Relaxed structures: Fd-3m ZnRh2O4(110) on Fm-3m HfO2(110)

1 cell of ZnRh2O4(110) on 3 of HfO2(110), with [1-10] along [1-1-2]; the film is strained by +2.6% and +2.6% in the plane and −2.3% along its normal. The learned potential PET-MAD placed the film on the substrate, for up to three pairs of terminations. DFT then relaxed up to 6 Å on each side of the interface, with the rest of the substrate held and the rest of the film rigid, and the same atoms of each slab alone.

The strained slab of Fd-3m ZnRh2O4(110) alone (64 O, 32 Rh and 16 Zn atoms), relaxed in r2SCAN+rVV10:
112
Lattice="3.5624 5.0379 0 -7.1247 5.0379 0 0 0 38.4" pbc="T T F"
Rh -4.837 7.811 7.332
O 0.735 3.841 7.626
O -0.988 1.281 7.745
Rh -0.264 2.631 8.898
Rh 1.54 5.19 8.899
O -5.586 6.574 8.924
O -3.946 8.891 8.927
O -1.913 3.726 9.043
O -0.039 6.38 9.042
Zn -5.851 4.726 9.325
Zn -1.661 5.536 9.473
O -1.219 1.444 10.302
O 0.75 3.832 10.302
Rh -2.898 2.633 10.37
Rh -4.699 7.684 10.38
O -4.597 3.833 10.508
O -3 6.482 10.516
Zn -0.23 0.743 11.877
O -2.177 3.9 11.866
Zn -0.244 4.533 11.867
Rh -3.804 5.162 11.873
O -5.434 6.435 11.856
O -0.293 6.567 11.864
Rh -2.024 7.681 11.872
O -3.769 8.791 11.856
O -4.602 3.835 13.217
O -3.006 6.49 13.218
Rh -2.916 2.642 13.323
Rh -4.695 7.678 13.325
O -1.227 1.453 13.429
O 0.743 3.833 13.43
Rh -0.244 2.644 14.793
O -1.992 3.739 14.791
Zn -5.608 4.551 14.792
Rh 1.541 5.162 14.792
Zn -2 5.771 14.793
O -0.086 6.442 14.792
O -5.622 6.582 14.794
O -3.96 8.919 14.793
O -1.225 1.452 16.156
O 0.742 3.835 16.155
Rh -2.914 2.64 16.263
Rh -4.697 7.68 16.261
O -4.6 3.833 16.369
O -3.009 6.49 16.367
Zn -0.219 0.733 17.731
O -2.179 3.881 17.731
Zn -0.264 4.551 17.731
Rh -3.803 5.162 17.73
O -5.43 6.442 17.73
O -0.278 6.582 17.732
Rh -2.025 7.682 17.731
O -3.773 8.777 17.73
O -4.602 3.835 19.093
O -3.006 6.49 19.094
Rh -2.916 2.642 19.199
Rh -4.695 7.678 19.202
O -1.227 1.453 19.305
O 0.743 3.833 19.307
Rh -0.244 2.644 20.669
O -1.992 3.739 20.668
Zn -5.608 4.551 20.669
Rh 1.541 5.162 20.669
Zn -2 5.771 20.669
O -0.086 6.442 20.669
O -5.622 6.582 20.67
O -3.96 8.919 20.67
O -1.225 1.452 22.033
O 0.742 3.835 22.032
Rh -2.914 2.64 22.14
Rh -4.697 7.68 22.138
O -4.6 3.833 22.245
O -3.009 6.49 22.244
Zn -0.219 0.733 23.607
O -2.179 3.881 23.608
Zn -0.264 4.551 23.607
Rh -3.803 5.162 23.607
O -5.43 6.442 23.607
O -0.278 6.582 23.608
Rh -2.025 7.682 23.608
O -3.773 8.777 23.606
O -4.602 3.835 24.97
O -3.006 6.49 24.971
Rh -2.916 2.642 25.076
Rh -4.695 7.678 25.078
O -1.227 1.453 25.182
O 0.743 3.833 25.183
Rh -0.244 2.641 26.533
Zn -5.579 4.524 26.537
Rh 1.54 5.164 26.532
Zn -2.019 5.786 26.524
O -5.634 6.567 26.533
O -3.961 8.935 26.532
O -2.001 3.743 26.558
O -0.086 6.452 26.558
O -1.213 1.44 27.899
O 0.74 3.838 27.905
Rh -2.911 2.641 28.035
Rh -4.683 7.668 28.025
O -4.591 3.829 28.123
O -3.009 6.485 28.097
Zn 0.136 0.484 28.952
Zn -0.471 4.692 29.124
O -5.38 6.38 29.369
O -3.702 8.755 29.373
O -2.157 3.846 29.515
Rh -3.794 5.191 29.514
O -0.23 6.567 29.516
Rh -2.051 7.658 29.514
O -2.826 6.356 30.683
O -4.583 3.819 30.793
Rh -3.035 2.716 31.034
